Relaxed structures: AgAlO2

Films of AgAlO2 with (10-10) faces were cut to different thicknesses. Each has the bulk's composition, and bare surfaces. The in-plane lattice was held at the bulk's, and all atoms relaxed.

The (10-10) surface of AgAlO2 (R-3m), 4.2 Å film, relaxed in r2SCAN:
20
Lattice="18.3909 0 0 0 2.8799 0 0 0 16.3274" pbc="T T F"
O 5.078 1.44 5.409
Al 3.979 0 5.7
O 2.738 1.44 5.782
Ag 7.101 1.44 5.847
O 8.986 1.44 6.301
Al 2.584 1.44 7.546
O 3.668 0 7.767
O 10.439 0 7.943
Ag 12.486 0 8.087
Ag 5.905 0 8.24
Ag 0 1.44 8.164
Al 9.195 1.44 8.164
O 7.952 0 8.385
O 14.723 0 8.561
Al 15.807 1.44 8.781
O 9.405 1.44 10.026
Ag 11.29 1.44 10.48
O 15.652 1.44 10.545
Al 14.412 0 10.627
O 13.313 1.44 10.918

The (10-10) surface of AgAlO2 (R-3m), 4.2 Å film, relaxed in PBEsol:
20
Lattice="18.2838 0 0 0 2.8816 0 0 0 16.3274" pbc="T T F"
O 5.022 1.441 5.321
Al 3.929 0 5.665
O 2.687 1.441 5.765
Ag 7 1.441 5.829
O 8.864 1.441 6.312
Al 2.566 1.441 7.542
O 3.682 0 7.737
O 10.378 0 7.884
Ag 5.894 0 8.152
Ag 12.39 0 8.175
Ag 0 1.441 8.164
Al 9.142 1.441 8.164
O 7.906 0 8.444
O 14.602 0 8.59
Al 15.718 1.441 8.785
O 9.42 1.441 10.015
Ag 11.284 1.441 10.499
O 15.597 1.441 10.562
Al 14.355 0 10.662
O 13.262 1.441 11.006

The (10-10) surface of AgAlO2 (R-3m), 5.0 Å film, relaxed in r2SCAN:
24
Lattice="18.3909 0 0 0 2.8799 0 0 0 17.1592" pbc="T T F"
O 7.998 1.44 5.898
Ag 5.999 1.44 6.114
O 3.962 1.44 6.519
O 14.332 0 6.921
Ag 12.175 0 7.15
Al 3.289 0 7.378
Al 8.782 1.44 7.354
O 10.139 0 7.63
Al 14.823 1.44 7.721
O 2.136 1.44 8.048
Ag 0.084 1.44 8.312
O 16.395 1.44 8.525
O 8.126 0 8.635
Ag 6.047 0 8.847
O 3.995 0 9.111
Al 9.698 0 9.439
O 14.382 1.44 9.53
Al 15.739 0 9.805
Al 2.842 1.44 9.781
Ag 12.346 1.44 10.009
O 10.189 1.44 10.238
O 2.169 0 10.641
Ag 0.131 0 11.046
O 16.524 0 11.262

The (10-10) surface of AgAlO2 (R-3m), 5.0 Å film, relaxed in PBEsol:
24
Lattice="18.2838 0 0 0 2.8816 0 0 0 17.1592" pbc="T T F"
O 7.925 1.441 5.847
Ag 5.951 1.441 6.128
O 3.929 1.441 6.499
O 14.252 0 6.923
Ag 12.125 0 7.215
Al 8.709 1.441 7.321
Al 3.266 0 7.374
O 10.085 0 7.584
Al 14.719 1.441 7.755
O 2.116 1.441 8.045
Ag 0.087 1.441 8.364
O 8.071 0 8.6
O 16.307 1.441 8.56
Ag 6.008 0 8.795
O 3.979 0 9.114
Al 9.659 0 9.404
O 14.293 1.441 9.575
Al 15.67 0 9.839
Al 2.829 1.441 9.785
Ag 12.253 1.441 9.944
O 10.126 1.441 10.236
O 2.165 0 10.661
Ag 0.144 0 11.031
O 16.454 0 11.312

The (10-10) surface of AgAlO2 (R-3m), 5.8 Å film, relaxed in r2SCAN:
28
Lattice="18.3909 0 0 0 2.8799 0 0 0 17.9911" pbc="T T F"
O 4.204 1.44 6.53
Ag 6.208 1.44 6.471
O 8.153 1.44 6.471
Al 15.442 1.44 6.613
O 14.465 0 7.198
Al 3.295 0 7.299
Ag 12.281 0 7.39
O 2.117 1.44 7.544
O 10.279 0 7.664
Ag 0.117 1.44 7.972
Al 9.162 1.44 7.95
O 16.316 1.44 8.238
O 3.99 0 9.02
Ag 6.13 0 8.996
O 8.271 0 8.972
Al 15.326 0 8.996
O 14.336 1.44 9.753
Al 3.098 1.44 10.041
Ag 12.143 1.44 10.019
O 1.982 0 10.327
O 10.144 1.44 10.447
Ag 18.371 0 10.601
Al 8.966 0 10.693
O 16.186 0 10.793
Al 15.21 1.44 11.378
O 4.107 1.44 11.52
Ag 6.052 1.44 11.521
O 8.057 1.44 11.461

The (10-10) surface of AgAlO2 (R-3m), 5.8 Å film, relaxed in PBEsol:
28
Lattice="18.2838 0 0 0 2.8816 0 0 0 17.9911" pbc="T T F"
O 4.147 1.441 6.534
Ag 6.142 1.441 6.494
O 8.074 1.441 6.456
Al 15.341 1.441 6.593
O 14.351 0 7.205
Al 3.258 0 7.323
Ag 12.206 0 7.419
O 10.211 0 7.619
O 2.082 1.441 7.61
Al 9.101 1.441 7.934
Ag 0.093 1.441 8.004
O 16.225 1.441 8.228
O 3.981 0 9.039
Ag 6.095 0 8.996
O 8.208 0 8.952
Al 15.237 0 8.996
O 14.248 1.441 9.763
Ag 12.096 1.441 9.987
Al 3.089 1.441 10.057
O 1.978 0 10.372
O 10.107 1.441 10.381
Ag 18.267 0 10.572
Al 8.931 0 10.668
O 16.122 0 10.786
Al 15.132 1.441 11.398
O 4.115 1.441 11.535
Ag 6.047 1.441 11.497
O 8.042 1.441 11.457

The (10-10) surface of AgAlO2 (R-3m), 6.7 Å film, relaxed in r2SCAN:
32
Lattice="18.3909 0 0 0 2.8799 0 0 0 18.8229" pbc="T T F"
Ag 6.242 1.44 6.51
O 4.137 1.44 6.591
O 8.187 1.44 6.553
Al 15.461 1.44 6.615
Ag 12.275 0 7.233
O 14.495 0 7.164
Al 3.406 0 7.394
O 10.262 0 7.458
Ag 0.103 1.44 8.095
O 2.207 1.44 8.057
Al 9.241 1.44 8.087
O 16.359 1.44 8.229
O 8.276 0 8.974
Al 15.36 0 9.045
O 4.055 0 9.136
Ag 6.233 0 9.063
O 14.336 1.44 9.687
Al 3.031 1.44 9.778
O 10.115 1.44 9.849
Ag 12.158 1.44 9.76
O 2.032 0 10.594
Al 9.149 0 10.736
Ag 18.288 0 10.728
O 16.184 0 10.765
O 8.129 1.44 11.365
Al 14.985 1.44 11.429
Ag 6.116 1.44 11.59
O 3.895 1.44 11.659
Al 2.93 0 12.208
O 14.254 0 12.232
O 10.204 0 12.27
Ag 12.149 0 12.313

The (10-10) surface of AgAlO2 (R-3m), 6.7 Å film, relaxed in PBEsol:
32
Lattice="18.2838 0 0 0 2.8816 0 0 0 18.8229" pbc="T T F"
Ag 6.166 1.441 6.531
O 4.086 1.441 6.558
O 8.096 1.441 6.557
Al 15.34 1.441 6.597
O 14.365 0 7.197
Ag 12.186 0 7.298
Al 3.362 0 7.38
O 10.181 0 7.426
Ag 0.088 1.441 8.124
O 2.172 1.441 8.055
Al 9.17 1.441 8.078
O 16.261 1.441 8.22
Ag 6.186 0 9.042
O 8.217 0 8.99
Al 15.264 0 9.039
O 4.039 0 9.116
O 14.245 1.441 9.707
Al 3.02 1.441 9.784
O 10.067 1.441 9.833
Ag 12.098 1.441 9.78
O 2.023 0 10.603
Al 9.114 0 10.745
Ag 18.195 0 10.699
O 16.111 0 10.768
O 8.103 1.441 11.396
Al 14.922 1.441 11.443
Ag 6.098 1.441 11.525
O 3.919 1.441 11.626
Al 2.944 0 12.226
O 10.187 0 12.266
Ag 12.118 0 12.291
O 14.198 0 12.265
